Relaxed structures: Cmcm Ca3VN3(001) on F-43m GaAs(110)

2 cells of Ca3VN3(001) on 4 of GaAs(110), with [110] along [1-1-2]; the film is strained by +4.0% and −0.9% in the plane and −0.6% along its normal. The learned potential PET-MAD placed the film on the substrate, for up to three pairs of terminations. DFT then relaxed up to 6 Å on each side of the interface, with the rest of the substrate held and the rest of the film rigid, and the same atoms of each slab alone.

The interface (48 As, 54 Ca, 48 Ga, 54 N and 18 V atoms), relaxed in r2SCAN+rVV10:
222
Lattice="3.9949 5.6497 0 -11.9848 5.6497 0 0 0 57.6" pbc="T T F"
As -0.008 1.229 6.538
As -7.998 6.878 6.538
As -4.003 6.878 6.538
As -0.008 6.878 6.538
Ga -2.005 2.421 7.207
Ga -9.995 8.071 7.207
Ga -6 8.071 7.207
Ga -2.005 8.071 7.207
Ga -0.001 0.015 8.691
Ga -7.991 5.665 8.691
Ga -3.996 5.665 8.691
Ga -0.001 5.665 8.691
As -5.995 4.246 8.791
As -2 4.246 8.791
As 1.995 4.246 8.791
As -5.995 9.896 8.791
As -0.001 1.387 10.757
Ga -1.998 2.811 10.789
As -7.991 7.037 10.757
As -3.996 7.037 10.757
As -0.001 7.037 10.757
Ga -9.988 8.46 10.789
Ga -5.992 8.46 10.789
Ga -1.998 8.46 10.789
Ga 0 0 12.771
As -5.992 4.237 12.771
As -1.998 4.237 12.771
As 1.998 4.237 12.771
Ga -7.99 5.65 12.771
Ga -3.995 5.65 12.771
Ga 0 5.65 12.771
As -5.992 9.887 12.771
As 0 1.412 14.768
Ga -5.992 2.825 14.768
Ga -1.998 2.825 14.768
Ga 1.998 2.825 14.768
As -7.99 7.062 14.768
As -3.995 7.062 14.768
As 0 7.062 14.768
Ga -5.992 8.475 14.768
Ga 0 0 16.766
As -5.992 4.237 16.766
As -1.998 4.237 16.766
As 1.998 4.237 16.766
Ga -7.99 5.65 16.766
Ga -3.995 5.65 16.766
Ga 0 5.65 16.766
As -5.992 9.887 16.766
As 0 1.412 18.763
Ga -5.992 2.825 18.763
Ga -1.998 2.825 18.763
Ga 1.998 2.825 18.763
As -7.99 7.062 18.763
As -3.995 7.062 18.763
As 0 7.062 18.763
Ga -5.992 8.475 18.763
Ga 0 0 20.761
As -5.992 4.237 20.761
As -1.998 4.237 20.761
As 1.998 4.237 20.761
Ga -7.99 5.65 20.761
Ga -3.995 5.65 20.761
Ga 0 5.65 20.761
As -5.992 9.887 20.761
As 0 1.412 22.758
Ga -5.992 2.825 22.758
Ga -1.998 2.825 22.758
Ga 1.998 2.825 22.758
As -7.99 7.062 22.758
As -3.995 7.062 22.758
As 0 7.062 22.758
Ga -5.992 8.475 22.758
As -5.935 4.258 24.716
Ga -7.968 5.615 24.725
As -6.009 9.92 24.701
As 1.968 4.222 24.786
As -1.992 4.262 24.768
Ga -3.969 5.699 24.769
Ga 0.003 5.682 24.799
Ga 3.962 5.652 24.78
Ga -9.998 8.262 26.632
Ga -5.992 8.482 26.642
As -7.945 6.999 26.723
As -3.934 7.166 26.702
As -0.113 1.379 26.848
Ga -5.958 2.94 26.761
Ga -2.004 2.929 26.815
As 0.036 7.096 26.834
As -5.846 4.37 28.673
As -6.012 9.774 28.659
Ga -8.029 11.058 28.748
Ga 0.143 5.593 28.787
Ga -7.948 5.779 28.848
As 1.96 3.774 28.894
As -1.991 4.285 28.882
Ga -4.046 6.063 28.892
N 0.602 6.363 30.596
N -0.233 0.275 30.73
Ca -4.096 2.98 30.764
V 2.029 5.241 30.819
Ca -0.396 2.547 30.991
Ca -7.28 8.184 30.995
Ca -9.837 5.47 31.129
V -4.001 7.475 31.156
Ca -6.692 4.654 31.382
Ca -1.747 5.679 31.358
N -4.384 5.797 31.514
N -2.3 7.912 31.497
N -5.088 8.844 31.495
N 1.854 4.49 32.341
N -0.745 2.131 33.524
Ca -8.174 11.018 33.497
V -1.952 3.466 33.638
N -9.759 5.875 33.611
N -7.665 8.105 33.616
N -1.62 5.248 33.724
Ca 0.679 6.183 33.652
V -7.997 6.33 33.679
Ca 1.686 2.659 33.802
N -3.693 2.986 33.763
N -6.852 4.933 33.787
Ca -4.371 5.382 33.791
Ca -2.047 8.092 33.774
Ca -5.353 9.072 33.776
Ca -0.662 1.953 36.204
Ca -3.899 2.922 36.205
N 1.626 2.915 36.203
V 1.961 4.698 36.205
Ca -6.654 4.778 36.204
Ca -1.619 5.563 36.205
Ca -9.891 5.747 36.205
N -4.366 5.739 36.203
N 0.831 6.107 36.203
V -4.031 7.523 36.205
N -2.266 7.977 36.208
Ca -7.612 8.388 36.205
N -5.162 8.931 36.203
N -8.259 10.801 36.208
N -0.847 2.095 38.715
Ca 1.603 2.638 38.712
N -3.741 3.053 38.708
V -1.974 3.505 38.712
N -6.839 4.92 38.715
N -1.636 5.285 38.714
Ca -4.389 5.463 38.712
N -9.733 5.878 38.708
Ca 0.648 6.248 38.712
V -7.966 6.33 38.712
N -7.628 8.11 38.714
Ca -2.111 8.108 38.713
Ca -5.344 9.073 38.712
Ca -8.103 10.933 38.713
Ca -0.662 1.953 41.22
Ca -3.899 2.922 41.221
N 1.626 2.915 41.218
V 1.961 4.698 41.22
Ca -6.654 4.778 41.22
Ca -1.619 5.563 41.221
Ca -9.891 5.747 41.221
N -4.366 5.739 41.218
N 0.831 6.107 41.218
V -4.031 7.523 41.22
N -2.266 7.977 41.224
Ca -7.612 8.388 41.221
N -5.162 8.931 41.218
N -8.259 10.801 41.224
N -0.847 2.095 43.73
Ca 1.603 2.638 43.727
N -3.741 3.053 43.723
V -1.974 3.505 43.727
N -6.839 4.92 43.73
N -1.636 5.285 43.729
Ca -4.389 5.463 43.727
N -9.733 5.878 43.723
Ca 0.648 6.248 43.727
V -7.966 6.33 43.727
N -7.628 8.11 43.729
Ca -2.111 8.108 43.728
Ca -5.344 9.073 43.727
Ca -8.103 10.933 43.728
Ca -0.662 1.953 46.235
Ca -3.899 2.922 46.236
N 1.626 2.915 46.234
V 1.961 4.698 46.235
Ca -6.654 4.778 46.235
Ca -1.619 5.563 46.236
Ca -9.891 5.747 46.236
N -4.366 5.739 46.234
N 0.831 6.107 46.233
V -4.031 7.523 46.235
N -2.266 7.977 46.239
Ca -7.612 8.388 46.236
N -5.162 8.931 46.233
N -8.259 10.801 46.239
N -0.816 2.105 48.712
Ca 1.638 2.628 48.698
N -3.736 3.014 48.737
N -6.808 4.93 48.712
N -1.67 5.251 48.693
Ca -4.354 5.453 48.698
N -9.728 5.839 48.737
Ca 0.647 6.218 48.691
N -7.663 8.076 48.693
Ca -2.131 8.133 48.686
Ca -5.346 9.043 48.691
Ca -8.123 10.957 48.686
V -1.978 3.478 48.75
V -7.97 6.303 48.75
Ca -0.534 1.948 51.122
N 1.648 2.972 51.102
Ca -6.527 4.773 51.122
Ca -1.705 5.642 51.087
N -4.344 5.796 51.102
N 0.725 6.093 51.098
N -2.293 8.014 51.069
Ca -7.697 8.466 51.087
N -5.268 8.917 51.098
N -8.286 10.839 51.069
Ca -3.934 2.74 51.21
V 1.927 4.742 51.162
Ca -9.927 5.565 51.21
V -4.065 7.567 51.162

The strained slab of Cmcm Ca3VN3(001) alone (54 Ca, 54 N and 18 V atoms), relaxed in r2SCAN+rVV10:
126
Lattice="3.9949 5.6497 0 -11.9848 5.6497 0 0 0 33.6" pbc="T T F"
Ca -3.916 2.893 6.77
V 1.98 4.881 6.768
Ca -9.909 5.719 6.77
V -4.012 7.706 6.768
Ca -0.499 2.072 6.859
N 1.712 3.084 6.868
Ca -6.493 4.895 6.859
N 3.752 5.337 6.931
Ca -1.656 5.803 6.885
N -4.282 5.909 6.867
N 0.792 6.26 6.877
N -2.241 8.16 6.931
Ca -7.648 8.628 6.885
N -5.199 9.087 6.877
V -1.938 3.619 9.203
V -7.93 6.444 9.204
N -0.77 2.251 9.297
Ca 1.689 2.784 9.282
N -3.682 3.158 9.271
N -6.763 5.075 9.298
N -1.627 5.393 9.309
Ca -4.304 5.608 9.282
N -9.674 5.983 9.271
Ca 0.711 6.348 9.286
N -7.619 8.217 9.309
Ca -2.081 8.268 9.31
Ca -5.281 9.174 9.286
Ca -8.074 11.094 9.31
Ca -0.62 2.097 11.785
Ca -3.856 3.066 11.786
N 1.669 3.059 11.784
V 2.004 4.842 11.785
Ca -6.612 4.922 11.785
Ca -1.577 5.708 11.786
Ca -9.848 5.891 11.786
N -4.323 5.884 11.784
N 0.873 6.251 11.783
V -3.989 7.667 11.785
N -2.224 8.121 11.789
Ca -7.569 8.533 11.786
N -5.119 9.076 11.783
N -8.216 10.946 11.789
N -0.804 2.239 14.296
Ca 1.646 2.782 14.293
N -3.698 3.198 14.289
V -1.931 3.65 14.293
N -6.797 5.064 14.296
N -1.593 5.43 14.294
Ca -4.347 5.607 14.293
N -9.691 6.022 14.289
Ca 0.691 6.392 14.292
V -7.923 6.474 14.293
N -7.586 8.255 14.294
Ca -2.068 8.253 14.293
Ca -5.302 9.217 14.292
Ca -8.06 11.078 14.293
Ca -0.62 2.097 16.8
Ca -3.856 3.066 16.801
N 1.669 3.059 16.799
V 2.004 4.842 16.8
Ca -6.612 4.922 16.8
Ca -1.577 5.708 16.801
Ca -9.848 5.891 16.801
N -4.323 5.884 16.799
N 0.873 6.251 16.799
V -3.989 7.667 16.8
N -2.224 8.121 16.804
Ca -7.569 8.533 16.801
N -5.119 9.076 16.799
N -8.216 10.946 16.804
N -0.804 2.239 19.311
Ca 1.646 2.782 19.308
N -3.698 3.198 19.304
V -1.931 3.65 19.308
N -6.797 5.064 19.311
N -1.593 5.43 19.31
Ca -4.347 5.607 19.308
N -9.691 6.022 19.304
Ca 0.691 6.392 19.308
V -7.923 6.474 19.308
N -7.586 8.255 19.31
Ca -2.068 8.253 19.308
Ca -5.302 9.217 19.308
Ca -8.06 11.078 19.308
Ca -0.62 2.097 21.816
Ca -3.856 3.066 21.816
N 1.669 3.059 21.814
V 2.004 4.842 21.816
Ca -6.612 4.922 21.816
Ca -1.577 5.708 21.817
Ca -9.848 5.891 21.816
N -4.323 5.884 21.814
N 0.873 6.251 21.814
V -3.989 7.667 21.816
N -2.224 8.121 21.819
Ca -7.569 8.533 21.817
N -5.119 9.076 21.814
N -8.216 10.946 21.819
N -0.773 2.249 24.293
Ca 1.681 2.773 24.279
N -3.693 3.159 24.318
V -1.935 3.622 24.331
N -6.766 5.074 24.293
N -1.627 5.396 24.273
Ca -4.312 5.598 24.279
N -9.686 5.984 24.318
V -7.928 6.447 24.331
Ca 0.689 6.362 24.271
N -7.62 8.22 24.273
Ca -2.088 8.277 24.266
Ca -5.303 9.187 24.271
Ca -8.08 11.102 24.266
N 3.742 5.334 26.65
N -2.251 8.159 26.65
Ca -0.492 2.092 26.702
N 1.691 3.116 26.683
Ca -6.484 4.917 26.702
V 1.97 4.886 26.742
Ca -1.662 5.786 26.667
N -4.302 5.941 26.683
N 0.767 6.237 26.679
V -4.022 7.711 26.742
Ca -7.655 8.611 26.667
N -5.225 9.062 26.679
Ca -3.892 2.884 26.79
Ca -9.884 5.709 26.79
